Relaxed crystal structures

Nb (P42/mnm), relaxed in r2SCAN:
{"group": "P4_2/mnm", "cell": {"a": 10.185, "c": 5.351}, "sites": [["Nb", "2a", 0, 0, 0], ["Nb", "4f", 0.3927, 0.3927, 0], ["Nb", "8i", 0.4649, 0.1284, 0], ["Nb", "8i", 0.7388, 0.0679, 0], ["Nb", "8j", 0.1804, 0.1804, 0.2518]]}

Nb (Pmma), relaxed in r2SCAN:
{"group": "Pmma", "cell": {"a": 16.389, "b": 4.786, "c": 2.77}, "sites": [["Nb", "2a", 0, 0, 0], ["Nb", "4j", 0.0825, 0.5, 0.3487], ["Nb", "4i", 0.1642, 0, 0.6647], ["Nb", "2f", 0.25, 0.5, 0.0515]]}

Nb (Pnma), relaxed in r2SCAN:
{"group": "Pnma", "cell": {"a": 16.385, "b": 4.774, "c": 2.774}, "sites": [["Nb", "4c", 0.0413, 0.25, 0.1726], ["Nb", "4c", 0.8767, 0.25, 0.4897], ["Nb", "4c", 0.2082, 0.25, 0.806]]}

Nb (P6/mmm), relaxed in r2SCAN:
{"group": "P6/mmm", "cell": {"a": 5.249, "c": 5.459}, "sites": [["Nb", "3f", 0.5, 0, 0], ["Nb", "2e", 0, 0, 0.2692], ["Nb", "2d", "1/3", "2/3", 0.5]]}

Zr (P6/mmm), no spin, relaxed in r2SCAN:
{"group": "P6/mmm", "cell": {"a": 5.644, "c": 5.857}, "sites": [["Zr", "3f", 0.5, 0, 0], ["Zr", "2e", 0, 0, 0.2755], ["Zr", "2d", "1/3", "2/3", 0.5]]}
